Relaxed structures from a DFT study of these cases:
- a 2-atom Ni cluster on bare ZrN(100)
- a single Ni adatom on bare ZrN(100)
- a 3-atom Ni cluster on bare ZrN(100)
- a 4-atom Ni cluster on bare ZrN(100)
- a 5-atom Ni cluster on bare ZrN(100)
- a 6-atom Ni cluster on bare ZrN(100)

They can include metastable forms and reference structures, such as a clean host or a free molecule. Learned potentials proposed many of the starting structures, and made any amorphous part.

A slab (N52Ni4Zr52, net moment 1.8 μB), relaxed in r2SCAN+rVV10 with the first 52 atoms held:
108
Lattice="11.6696 0 0 0 11.6696 0 0 0 25.4" pbc="T T F"
N 0 0 2
Zr 2.244 0.449 2
N 4.488 0.898 2
Zr 6.732 1.346 2
N 8.977 1.795 2
Zr 11.221 2.244 2
N 1.795 2.693 2
Zr 4.04 3.142 2
N 6.284 3.591 2
Zr 8.528 4.04 2
N 10.772 4.488 2
Zr 1.346 4.937 2
N 3.591 5.386 2
Zr 5.835 5.835 2
N 8.079 6.284 2
Zr 10.323 6.732 2
N 0.898 7.181 2
Zr 3.142 7.63 2
N 5.386 8.079 2
Zr 7.63 8.528 2
N 9.874 8.977 2
Zr 0.449 9.425 2
N 2.693 9.874 2
Zr 4.937 10.323 2
N 7.181 10.772 2
Zr 9.425 11.221 2
Zr 0 0 4.289
N 2.244 0.449 4.289
Zr 4.488 0.898 4.289
N 6.732 1.346 4.289
Zr 8.977 1.795 4.289
N 11.221 2.244 4.289
Zr 1.795 2.693 4.289
N 4.04 3.142 4.289
Zr 6.284 3.591 4.289
N 8.528 4.04 4.289
Zr 10.772 4.488 4.289
N 1.346 4.937 4.289
Zr 3.591 5.386 4.289
N 5.835 5.835 4.289
Zr 8.079 6.284 4.289
N 10.323 6.732 4.289
Zr 0.898 7.181 4.289
N 3.142 7.63 4.289
Zr 5.386 8.079 4.289
N 7.63 8.528 4.289
Zr 9.874 8.977 4.289
N 0.449 9.425 4.289
Zr 2.693 9.874 4.289
N 4.937 10.323 4.289
Zr 7.181 10.772 4.289
N 9.425 11.221 4.289
Zr 2.247 0.446 6.569
Zr 6.73 1.354 6.566
N 8.973 1.797 6.601
Zr 11.221 2.236 6.578
N 1.8 2.693 6.646
Zr 4.048 3.15 6.584
Zr 8.523 4.04 6.568
N 10.773 4.489 6.612
Zr 1.346 4.938 6.552
N 3.576 5.384 6.628
Zr 5.82 5.831 6.598
N 8.075 6.282 6.641
Zr 10.322 6.737 6.57
N 0.9 7.182 6.645
Zr 3.154 7.628 6.585
Zr 7.631 8.525 6.571
N 9.876 8.976 6.602
Zr 0.45 9.43 6.576
Zr 4.936 10.318 6.563
N 7.181 10.775 6.611
Zr 9.435 11.222 6.578
N 0.01 11.668 6.602
N 4.49 0.898 6.654
N 6.285 3.592 6.655
N 5.391 8.081 6.657
N 2.698 9.872 6.654
Zr 4.502 0.886 8.841
Zr 9.004 1.781 8.775
Zr 1.756 2.662 8.832
N 4.017 3.094 8.752
Zr 10.769 4.478 8.776
N 1.301 4.925 8.826
N 5.91 5.85 8.76
Zr 8.124 6.296 8.822
Zr 0.846 7.194 8.832
N 3.102 7.667 8.752
Zr 9.873 8.992 8.777
Zr 2.687 9.887 8.845
Zr 7.21 10.789 8.773
Zr 11.659 11.664 8.779
N 2.25 0.44 8.905
N 6.755 1.346 8.886
N 11.221 2.244 8.94
Zr 6.343 3.568 8.893
N 8.528 4.034 8.9
Zr 3.481 5.365 8.918
N 10.328 6.732 8.935
Zr 5.436 8.124 8.895
N 7.636 8.536 8.906
N 0.454 9.431 8.91
N 4.955 10.339 8.884
N 9.434 11.22 8.937
Ni 4.219 3.513 10.546
Ni 5.423 5.754 10.537
Ni 3.451 7.36 10.546
Ni 3.546 5.378 11.744

A slab (N52Ni4Zr52, net moment 1.8 μB), relaxed in r2SCAN+rVV10 with the first 52 atoms held:
108
Lattice="11.6696 0 0 0 11.6696 0 0 0 25.4" pbc="T T F"
N 0 0 2
Zr 2.244 0.449 2
N 4.488 0.898 2
Zr 6.732 1.346 2
N 8.977 1.795 2
Zr 11.221 2.244 2
N 1.795 2.693 2
Zr 4.04 3.142 2
N 6.284 3.591 2
Zr 8.528 4.04 2
N 10.772 4.488 2
Zr 1.346 4.937 2
N 3.591 5.386 2
Zr 5.835 5.835 2
N 8.079 6.284 2
Zr 10.323 6.732 2
N 0.898 7.181 2
Zr 3.142 7.63 2
N 5.386 8.079 2
Zr 7.63 8.528 2
N 9.874 8.977 2
Zr 0.449 9.425 2
N 2.693 9.874 2
Zr 4.937 10.323 2
N 7.181 10.772 2
Zr 9.425 11.221 2
Zr 0 0 4.289
N 2.244 0.449 4.289
Zr 4.488 0.898 4.289
N 6.732 1.346 4.289
Zr 8.977 1.795 4.289
N 11.221 2.244 4.289
Zr 1.795 2.693 4.289
N 4.04 3.142 4.289
Zr 6.284 3.591 4.289
N 8.528 4.04 4.289
Zr 10.772 4.488 4.289
N 1.346 4.937 4.289
Zr 3.591 5.386 4.289
N 5.835 5.835 4.289
Zr 8.079 6.284 4.289
N 10.323 6.732 4.289
Zr 0.898 7.181 4.289
N 3.142 7.63 4.289
Zr 5.386 8.079 4.289
N 7.63 8.528 4.289
Zr 9.874 8.977 4.289
N 0.449 9.425 4.289
Zr 2.693 9.874 4.289
N 4.937 10.323 4.289
Zr 7.181 10.772 4.289
N 9.425 11.221 4.289
N 11.668 0.004 6.642
Zr 2.241 0.448 6.572
N 4.491 0.898 6.61
Zr 6.739 1.349 6.567
Zr 11.217 2.258 6.597
Zr 4.035 3.143 6.564
Zr 8.536 4.031 6.584
N 10.77 4.503 6.628
Zr 1.345 4.926 6.585
Zr 5.832 5.833 6.57
N 8.079 6.279 6.647
Zr 10.324 6.734 6.551
N 0.898 7.179 6.646
Zr 3.146 7.629 6.577
N 5.385 8.07 6.602
Zr 7.623 8.528 6.578
N 9.874 8.976 6.612
Zr 0.453 9.426 6.571
N 2.693 9.873 6.603
Zr 4.939 10.314 6.579
N 7.183 10.775 6.601
Zr 9.426 11.226 6.568
N 8.977 1.794 6.656
N 1.797 2.688 6.658
N 6.285 3.59 6.654
N 3.588 5.381 6.655
Zr 4.505 0.871 8.774
N 11.236 2.17 8.758
Zr 6.271 3.577 8.84
N 8.48 4.062 8.751
N 1.383 4.976 8.751
Zr 3.604 5.391 8.844
Zr 8.05 6.321 8.833
N 10.311 6.777 8.825
Zr 0.909 7.23 8.834
Zr 5.381 8.088 8.78
Zr 9.865 8.98 8.776
Zr 2.708 9.874 8.777
Zr 7.168 10.747 8.775
Zr 0.012 11.625 8.823
N 2.251 0.443 8.906
N 6.732 1.325 8.888
Zr 8.953 1.738 8.894
Zr 1.841 2.645 8.895
N 4.055 3.124 8.885
Zr 10.751 4.597 8.913
N 5.826 5.83 8.905
N 3.148 7.625 8.911
N 7.63 8.527 8.941
N 0.449 9.421 8.936
N 4.936 10.315 8.937
N 9.42 11.221 8.9
Ni 11.141 2.656 10.536
Ni 8.904 3.867 10.547
Ni 1.068 4.633 10.547
Ni 10.766 4.52 11.76

A slab (N52Ni4Zr52, net moment 0.8 μB), relaxed in RPBE with the first 52 atoms held:
108
Lattice="11.6696 0 0 0 11.6696 0 0 0 25.4" pbc="T T F"
N 0 0 2
Zr 2.244 0.449 2
N 4.488 0.898 2
Zr 6.732 1.346 2
N 8.977 1.795 2
Zr 11.221 2.244 2
N 1.795 2.693 2
Zr 4.04 3.142 2
N 6.284 3.591 2
Zr 8.528 4.04 2
N 10.772 4.488 2
Zr 1.346 4.937 2
N 3.591 5.386 2
Zr 5.835 5.835 2
N 8.079 6.284 2
Zr 10.323 6.732 2
N 0.898 7.181 2
Zr 3.142 7.63 2
N 5.386 8.079 2
Zr 7.63 8.528 2
N 9.874 8.977 2
Zr 0.449 9.425 2
N 2.693 9.874 2
Zr 4.937 10.323 2
N 7.181 10.772 2
Zr 9.425 11.221 2
Zr 0 0 4.289
N 2.244 0.449 4.289
Zr 4.488 0.898 4.289
N 6.732 1.346 4.289
Zr 8.977 1.795 4.289
N 11.221 2.244 4.289
Zr 1.795 2.693 4.289
N 4.04 3.142 4.289
Zr 6.284 3.591 4.289
N 8.528 4.04 4.289
Zr 10.772 4.488 4.289
N 1.346 4.937 4.289
Zr 3.591 5.386 4.289
N 5.835 5.835 4.289
Zr 8.079 6.284 4.289
N 10.323 6.732 4.289
Zr 0.898 7.181 4.289
N 3.142 7.63 4.289
Zr 5.386 8.079 4.289
N 7.63 8.528 4.289
Zr 9.874 8.977 4.289
N 0.449 9.425 4.289
Zr 2.693 9.874 4.289
N 4.937 10.323 4.289
Zr 7.181 10.772 4.289
N 9.425 11.221 4.289
N 0.006 -0.001 6.63
Zr 2.244 0.446 6.611
Zr 6.733 1.349 6.61
N 8.975 1.797 6.628
Zr 11.22 2.238 6.617
Zr 4.047 3.148 6.622
Zr 8.524 4.04 6.606
N 10.772 4.488 6.637
Zr 1.345 4.937 6.592
Zr 5.825 5.832 6.635
Zr 10.324 6.736 6.609
Zr 3.152 7.629 6.623
Zr 7.632 8.528 6.61
N 9.875 8.977 6.631
Zr 0.449 9.43 6.618
Zr 4.937 10.321 6.604
N 7.181 10.773 6.634
Zr 9.431 11.223 6.616
N 4.488 0.9 6.679
N 1.801 2.693 6.669
N 6.285 3.591 6.689
N 3.58 5.384 6.67
N 8.076 6.283 6.673
N 0.901 7.182 6.668
N 5.389 8.081 6.691
N 2.697 9.87 6.679
Zr 9.001 1.782 8.83
N 4.02 3.093 8.843
Zr 10.767 4.478 8.826
N 5.9 5.848 8.814
N 3.105 7.669 8.843
Zr 9.874 8.992 8.832
Zr 7.206 10.79 8.829
Zr 11.66 11.665 8.835
Zr 4.498 0.877 8.885
Zr 1.758 2.662 8.879
Zr 6.343 3.559 8.943
N 1.309 4.928 8.905
Zr 8.123 6.295 8.882
Zr 0.849 7.193 8.879
Zr 5.432 8.132 8.944
Zr 2.679 9.894 8.888
N 2.245 0.443 8.992
N 6.749 1.347 8.981
N 11.218 2.244 9.018
N 8.531 4.032 8.976
Zr 3.494 5.368 8.973
N 10.324 6.732 9.017
N 7.637 8.537 8.981
N 0.45 9.432 8.994
N 4.952 10.332 8.977
N 9.433 11.22 9.013
Ni 5.495 5.768 10.636
Ni 4.182 3.558 10.674
Ni 3.436 7.302 10.674
Ni 3.748 5.418 12.077

A slab (N52Ni4Zr52, net moment 0.8 μB), relaxed in RPBE with the first 52 atoms held:
108
Lattice="11.6696 0 0 0 11.6696 0 0 0 25.4" pbc="T T F"
N 0 0 2
Zr 2.244 0.449 2
N 4.488 0.898 2
Zr 6.732 1.346 2
N 8.977 1.795 2
Zr 11.221 2.244 2
N 1.795 2.693 2
Zr 4.04 3.142 2
N 6.284 3.591 2
Zr 8.528 4.04 2
N 10.772 4.488 2
Zr 1.346 4.937 2
N 3.591 5.386 2
Zr 5.835 5.835 2
N 8.079 6.284 2
Zr 10.323 6.732 2
N 0.898 7.181 2
Zr 3.142 7.63 2
N 5.386 8.079 2
Zr 7.63 8.528 2
N 9.874 8.977 2
Zr 0.449 9.425 2
N 2.693 9.874 2
Zr 4.937 10.323 2
N 7.181 10.772 2
Zr 9.425 11.221 2
Zr 0 0 4.289
N 2.244 0.449 4.289
Zr 4.488 0.898 4.289
N 6.732 1.346 4.289
Zr 8.977 1.795 4.289
N 11.221 2.244 4.289
Zr 1.795 2.693 4.289
N 4.04 3.142 4.289
Zr 6.284 3.591 4.289
N 8.528 4.04 4.289
Zr 10.772 4.488 4.289
N 1.346 4.937 4.289
Zr 3.591 5.386 4.289
N 5.835 5.835 4.289
Zr 8.079 6.284 4.289
N 10.323 6.732 4.289
Zr 0.898 7.181 4.289
N 3.142 7.63 4.289
Zr 5.386 8.079 4.289
N 7.63 8.528 4.289
Zr 9.874 8.977 4.289
N 0.449 9.425 4.289
Zr 2.693 9.874 4.289
N 4.937 10.323 4.289
Zr 7.181 10.772 4.289
N 9.425 11.221 4.289
Zr 2.242 0.447 6.61
N 4.49 0.897 6.635
Zr 6.738 1.347 6.607
Zr 11.217 2.257 6.639
Zr 4.035 3.142 6.602
Zr 8.537 4.032 6.623
Zr 1.343 4.926 6.624
Zr 5.832 5.834 6.609
Zr 10.324 6.732 6.593
Zr 3.147 7.629 6.617
N 5.385 8.072 6.631
Zr 7.624 8.528 6.617
N 9.874 8.975 6.638
Zr 0.452 9.425 6.609
N 2.693 9.873 6.63
Zr 4.939 10.316 6.616
N 7.183 10.773 6.628
Zr 9.426 11.225 6.607
N -0.001 0.004 6.67
N 8.978 1.795 6.688
N 1.796 2.69 6.69
N 6.286 3.59 6.681
N 10.77 4.5 6.673
N 3.587 5.381 6.68
N 8.079 6.278 6.67
N 0.898 7.177 6.669
Zr 4.506 0.871 8.827
N 11.235 2.174 8.834
N 8.477 4.061 8.831
N 1.386 4.976 8.832
Zr 5.381 8.089 8.835
Zr 9.864 8.981 8.827
Zr 2.708 9.875 8.832
Zr 7.167 10.747 8.829
Zr 8.948 1.733 8.943
Zr 1.847 2.643 8.943
Zr 6.267 3.578 8.89
Zr 3.608 5.396 8.893
Zr 8.046 6.324 8.878
N 10.313 6.773 8.909
Zr 0.911 7.234 8.878
Zr 0.012 11.623 8.876
N 2.253 0.441 8.984
N 6.73 1.327 8.974
N 4.053 3.125 8.97
Zr 10.753 4.59 8.999
N 5.828 5.832 8.989
N 3.149 7.629 8.993
N 7.629 8.53 9.018
N 0.449 9.423 9.018
N 4.936 10.315 9.012
N 9.418 11.218 8.979
Ni 11.146 2.627 10.655
Ni 8.883 3.866 10.662
Ni 1.087 4.639 10.663
Ni 10.77 4.502 11.953

A slab (N52Ni5Zr52, net moment 2.8 μB), relaxed in r2SCAN+rVV10 with the first 52 atoms held:
109
Lattice="11.6696 0 0 0 11.6696 0 0 0 25.4" pbc="T T F"
N 0 0 2
Zr 2.244 0.449 2
N 4.488 0.898 2
Zr 6.732 1.346 2
N 8.977 1.795 2
Zr 11.221 2.244 2
N 1.795 2.693 2
Zr 4.04 3.142 2
N 6.284 3.591 2
Zr 8.528 4.04 2
N 10.772 4.488 2
Zr 1.346 4.937 2
N 3.591 5.386 2
Zr 5.835 5.835 2
N 8.079 6.284 2
Zr 10.323 6.732 2
N 0.898 7.181 2
Zr 3.142 7.63 2
N 5.386 8.079 2
Zr 7.63 8.528 2
N 9.874 8.977 2
Zr 0.449 9.425 2
N 2.693 9.874 2
Zr 4.937 10.323 2
N 7.181 10.772 2
Zr 9.425 11.221 2
Zr 0 0 4.289
N 2.244 0.449 4.289
Zr 4.488 0.898 4.289
N 6.732 1.346 4.289
Zr 8.977 1.795 4.289
N 11.221 2.244 4.289
Zr 1.795 2.693 4.289
N 4.04 3.142 4.289
Zr 6.284 3.591 4.289
N 8.528 4.04 4.289
Zr 10.772 4.488 4.289
N 1.346 4.937 4.289
Zr 3.591 5.386 4.289
N 5.835 5.835 4.289
Zr 8.079 6.284 4.289
N 10.323 6.732 4.289
Zr 0.898 7.181 4.289
N 3.142 7.63 4.289
Zr 5.386 8.079 4.289
N 7.63 8.528 4.289
Zr 9.874 8.977 4.289
N 0.449 9.425 4.289
Zr 2.693 9.874 4.289
N 4.937 10.323 4.289
Zr 7.181 10.772 4.289
N 9.425 11.221 4.289
Zr 2.245 0.451 6.565
N 4.487 0.902 6.6
Zr 6.735 1.339 6.577
N 8.984 1.799 6.647
Zr 11.231 2.259 6.595
N 1.797 2.693 6.648
Zr 4.029 3.147 6.562
N 6.283 3.591 6.618
Zr 8.531 4.046 6.555
N 10.76 4.487 6.638
Zr 1.336 4.942 6.589
Zr 5.83 5.837 6.564
Zr 10.334 6.732 6.579
Zr 3.131 7.62 6.57
N 5.382 8.074 6.614
Zr 7.633 8.527 6.571
Zr 0.45 9.411 6.566
N 2.69 9.87 6.619
Zr 4.944 10.322 6.579
N 7.189 10.767 6.603
Zr 9.427 11.216 6.571
N 0.002 -0.001 6.654
N 3.589 5.386 6.665
N 8.077 6.284 6.655
N 0.901 7.188 6.664
N 9.877 8.975 6.658
N 1.369 4.96 8.716
N 10.295 6.752 8.712
Zr 4.516 0.879 8.773
Zr 8.944 1.774 8.829
N 11.203 2.194 8.79
Zr 6.279 3.578 8.777
N 8.494 4.03 8.822
Zr 5.382 8.094 8.782
Zr 2.719 9.889 8.781
Zr 7.17 10.769 8.779
Zr 0.01 11.654 8.831
N 2.264 0.444 8.894
N 6.735 1.349 8.938
Zr 1.863 2.66 8.896
N 4.055 3.128 8.873
Zr 10.689 4.49 8.937
Zr 3.612 5.392 8.877
N 5.829 5.834 8.924
Zr 8.036 6.291 8.867
N 3.147 7.637 8.88
N 7.62 8.537 8.889
Zr 9.863 8.992 8.866
N 0.462 9.442 8.868
N 4.944 10.317 8.939
N 9.43 11.212 8.911
Zr 0.934 7.223 8.99
Ni 1.271 4.72 10.539
Ni 10.376 6.676 10.534
Ni 11.44 2.72 10.57
Ni 10.941 4.731 11.693
Ni 0.632 6.605 11.738

A slab (N52Ni5Zr52, net moment 2.1 μB), relaxed in r2SCAN+rVV10 with the first 52 atoms held:
109
Lattice="11.6696 0 0 0 11.6696 0 0 0 25.4" pbc="T T F"
N 0 0 2
Zr 2.244 0.449 2
N 4.488 0.898 2
Zr 6.732 1.346 2
N 8.977 1.795 2
Zr 11.221 2.244 2
N 1.795 2.693 2
Zr 4.04 3.142 2
N 6.284 3.591 2
Zr 8.528 4.04 2
N 10.772 4.488 2
Zr 1.346 4.937 2
N 3.591 5.386 2
Zr 5.835 5.835 2
N 8.079 6.284 2
Zr 10.323 6.732 2
N 0.898 7.181 2
Zr 3.142 7.63 2
N 5.386 8.079 2
Zr 7.63 8.528 2
N 9.874 8.977 2
Zr 0.449 9.425 2
N 2.693 9.874 2
Zr 4.937 10.323 2
N 7.181 10.772 2
Zr 9.425 11.221 2
Zr 0 0 4.289
N 2.244 0.449 4.289
Zr 4.488 0.898 4.289
N 6.732 1.346 4.289
Zr 8.977 1.795 4.289
N 11.221 2.244 4.289
Zr 1.795 2.693 4.289
N 4.04 3.142 4.289
Zr 6.284 3.591 4.289
N 8.528 4.04 4.289
Zr 10.772 4.488 4.289
N 1.346 4.937 4.289
Zr 3.591 5.386 4.289
N 5.835 5.835 4.289
Zr 8.079 6.284 4.289
N 10.323 6.732 4.289
Zr 0.898 7.181 4.289
N 3.142 7.63 4.289
Zr 5.386 8.079 4.289
N 7.63 8.528 4.289
Zr 9.874 8.977 4.289
N 0.449 9.425 4.289
Zr 2.693 9.874 4.289
N 4.937 10.323 4.289
Zr 7.181 10.772 4.289
N 9.425 11.221 4.289
Zr 9.426 11.218 6.549
N 11.655 0.001 6.627
Zr 2.229 0.442 6.589
N 4.486 0.896 6.634
Zr 6.734 1.348 6.568
N 8.98 1.793 6.639
Zr 11.232 2.249 6.586
N 1.804 2.692 6.634
Zr 4.043 3.142 6.559
N 6.286 3.591 6.602
Zr 8.532 4.042 6.568
Zr 1.338 4.93 6.602
N 3.588 5.39 6.634
Zr 5.841 5.837 6.577
N 8.088 6.283 6.601
Zr 10.331 6.725 6.57
Zr 3.136 7.638 6.566
N 5.379 8.08 6.602
Zr 7.628 8.522 6.576
N 9.879 8.974 6.649
Zr 0.455 9.431 6.594
Zr 4.934 10.321 6.567
N 7.182 10.772 6.606
N 10.772 4.49 6.658
N 0.9 7.181 6.677
N 2.693 9.874 6.659
N 2.322 0.474 8.766
Zr 4.549 0.901 8.814
Zr 8.915 1.79 8.82
N 11.163 2.237 8.766
Zr 6.291 3.601 8.775
N 1.398 4.991 8.81
Zr 3.645 5.41 8.81
Zr 8.053 6.289 8.777
Zr 5.417 8.074 8.775
Zr 9.827 8.958 8.833
N 0.426 9.367 8.778
Zr 7.174 10.76 8.773
N 9.38 11.216 8.826
Zr 11.558 0.004 8.92
N 6.734 1.344 8.94
Zr 1.891 2.688 8.881
N 4.064 3.143 8.876
N 8.53 4.045 8.91
Zr 10.706 4.485 8.901
N 5.842 5.835 8.942
N 10.312 6.732 8.872
Zr 0.903 7.183 8.891
N 3.158 7.638 8.876
N 7.632 8.529 8.942
Zr 2.755 9.861 8.894
N 4.938 10.313 8.904
Ni 1.837 0.336 10.543
Ni 1.02 4.485 10.549
Ni 11.664 2.253 10.604
Ni 0.601 9.853 10.557
Ni 11.514 0.139 11.633

A slab (N52Ni5Zr52, net moment 2.8 μB), relaxed in r2SCAN+rVV10 with the first 52 atoms held:
109
Lattice="11.6696 0 0 0 11.6696 0 0 0 25.4" pbc="T T F"
N 0 0 2
Zr 2.244 0.449 2
N 4.488 0.898 2
Zr 6.732 1.346 2
N 8.977 1.795 2
Zr 11.221 2.244 2
N 1.795 2.693 2
Zr 4.04 3.142 2
N 6.284 3.591 2
Zr 8.528 4.04 2
N 10.772 4.488 2
Zr 1.346 4.937 2
N 3.591 5.386 2
Zr 5.835 5.835 2
N 8.079 6.284 2
Zr 10.323 6.732 2
N 0.898 7.181 2
Zr 3.142 7.63 2
N 5.386 8.079 2
Zr 7.63 8.528 2
N 9.874 8.977 2
Zr 0.449 9.425 2
N 2.693 9.874 2
Zr 4.937 10.323 2
N 7.181 10.772 2
Zr 9.425 11.221 2
Zr 0 0 4.289
N 2.244 0.449 4.289
Zr 4.488 0.898 4.289
N 6.732 1.346 4.289
Zr 8.977 1.795 4.289
N 11.221 2.244 4.289
Zr 1.795 2.693 4.289
N 4.04 3.142 4.289
Zr 6.284 3.591 4.289
N 8.528 4.04 4.289
Zr 10.772 4.488 4.289
N 1.346 4.937 4.289
Zr 3.591 5.386 4.289
N 5.835 5.835 4.289
Zr 8.079 6.284 4.289
N 10.323 6.732 4.289
Zr 0.898 7.181 4.289
N 3.142 7.63 4.289
Zr 5.386 8.079 4.289
N 7.63 8.528 4.289
Zr 9.874 8.977 4.289
N 0.449 9.425 4.289
Zr 2.693 9.874 4.289
N 4.937 10.323 4.289
Zr 7.181 10.772 4.289
N 9.425 11.221 4.289
N 11.665 0 6.609
Zr 2.244 0.449 6.588
N 4.493 0.898 6.609
Zr 6.73 1.35 6.563
Zr 11.224 2.244 6.573
N 1.795 2.698 6.609
Zr 4.039 3.139 6.572
Zr 8.529 4.033 6.572
Zr 1.343 4.935 6.563
Zr 5.829 5.834 6.572
N 8.079 6.284 6.592
Zr 10.329 6.733 6.572
Zr 3.146 7.632 6.563
Zr 7.629 8.534 6.572
Zr 0.449 9.429 6.572
N 2.693 9.869 6.609
Zr 4.934 10.324 6.572
Zr 9.427 11.217 6.563
N 8.977 1.792 6.656
N 6.282 3.588 6.663
N 10.774 4.487 6.663
N 3.587 5.386 6.656
N 0.901 7.182 6.656
N 5.384 8.081 6.663
N 9.876 8.979 6.663
N 7.181 10.776 6.656
N 8.542 3.979 8.74
N 5.774 5.821 8.74
N 10.384 6.746 8.74
N 7.616 8.588 8.74
Zr 0.023 0.009 8.781
Zr 4.465 0.888 8.781
Zr 8.99 1.777 8.834
Zr 1.805 2.67 8.781
Zr 3.572 5.372 8.834
Zr 8.079 6.284 8.826
Zr 0.916 7.195 8.834
Zr 2.684 9.897 8.781
Zr 7.168 10.79 8.834
N 6.73 1.343 8.898
N 11.225 2.244 8.908
N 4.04 3.137 8.908
Zr 6.262 3.557 8.905
Zr 10.806 4.466 8.905
N 1.35 4.934 8.898
N 3.138 7.633 8.898
Zr 5.352 8.101 8.905
Zr 9.896 9.01 8.905
N 0.449 9.43 8.908
N 4.933 10.323 8.908
N 9.428 11.225 8.898
N 2.244 0.449 8.951
Ni 8.445 4.466 10.545
Ni 6.261 5.918 10.545
Ni 9.897 6.65 10.545
Ni 7.713 8.102 10.545
Ni 8.079 6.283 11.948

A slab (N52Ni5Zr52, net moment 2.8 μB), relaxed in r2SCAN+rVV10 with the first 52 atoms held:
109
Lattice="11.6696 0 0 0 11.6696 0 0 0 25.4" pbc="T T F"
N 0 0 2
Zr 2.244 0.449 2
N 4.488 0.898 2
Zr 6.732 1.346 2
N 8.977 1.795 2
Zr 11.221 2.244 2
N 1.795 2.693 2
Zr 4.04 3.142 2
N 6.284 3.591 2
Zr 8.528 4.04 2
N 10.772 4.488 2
Zr 1.346 4.937 2
N 3.591 5.386 2
Zr 5.835 5.835 2
N 8.079 6.284 2
Zr 10.323 6.732 2
N 0.898 7.181 2
Zr 3.142 7.63 2
N 5.386 8.079 2
Zr 7.63 8.528 2
N 9.874 8.977 2
Zr 0.449 9.425 2
N 2.693 9.874 2
Zr 4.937 10.323 2
N 7.181 10.772 2
Zr 9.425 11.221 2
Zr 0 0 4.289
N 2.244 0.449 4.289
Zr 4.488 0.898 4.289
N 6.732 1.346 4.289
Zr 8.977 1.795 4.289
N 11.221 2.244 4.289
Zr 1.795 2.693 4.289
N 4.04 3.142 4.289
Zr 6.284 3.591 4.289
N 8.528 4.04 4.289
Zr 10.772 4.488 4.289
N 1.346 4.937 4.289
Zr 3.591 5.386 4.289
N 5.835 5.835 4.289
Zr 8.079 6.284 4.289
N 10.323 6.732 4.289
Zr 0.898 7.181 4.289
N 3.142 7.63 4.289
Zr 5.386 8.079 4.289
N 7.63 8.528 4.289
Zr 9.874 8.977 4.289
N 0.449 9.425 4.289
Zr 2.693 9.874 4.289
N 4.937 10.323 4.289
Zr 7.181 10.772 4.289
N 9.425 11.221 4.289
Zr 2.248 0.451 6.563
Zr 6.732 1.353 6.572
Zr 11.221 2.248 6.572
N 1.796 2.687 6.608
Zr 4.036 3.143 6.572
Zr 8.53 4.036 6.563
N 10.766 4.488 6.608
Zr 1.346 4.937 6.591
N 3.597 5.386 6.608
Zr 5.833 5.839 6.563
Zr 10.327 6.732 6.572
N 0.897 7.187 6.608
Zr 3.141 7.626 6.572
Zr 7.631 8.521 6.572
Zr 0.445 9.424 6.562
Zr 4.93 10.322 6.572
N 7.181 10.772 6.592
Zr 9.432 11.222 6.572
N 0.004 0.001 6.658
N 4.486 0.9 6.663
N 8.979 1.798 6.663
N 6.283 3.595 6.658
N 8.08 6.28 6.658
N 5.384 8.076 6.663
N 9.877 8.975 6.663
N 2.689 9.873 6.658
N 6.718 1.407 8.739
N 7.644 8.469 8.739
N 4.878 10.309 8.739
N 9.486 11.235 8.739
Zr 0.018 0.015 8.836
Zr 1.786 2.718 8.78
Zr 6.269 3.608 8.836
Zr 10.796 4.498 8.781
Zr 3.566 5.377 8.781
Zr 8.093 6.267 8.836
Zr 0.907 7.157 8.781
Zr 2.676 9.86 8.836
Zr 7.181 10.771 8.825
N 2.24 0.451 8.896
Zr 4.455 0.919 8.905
Zr 8.998 1.829 8.907
N 11.22 2.248 8.908
N 4.035 3.142 8.907
N 8.53 4.044 8.898
N 5.832 5.83 8.897
N 10.327 6.733 8.907
N 3.142 7.626 8.908
Zr 5.365 8.045 8.905
Zr 9.908 8.956 8.906
N 0.453 9.423 8.896
N 1.347 4.937 8.956
Ni 6.817 0.926 10.543
Ni 7.548 8.948 10.544
Ni 5.357 10.403 10.543
Ni 9.004 11.143 10.543
Ni 7.182 10.774 11.939
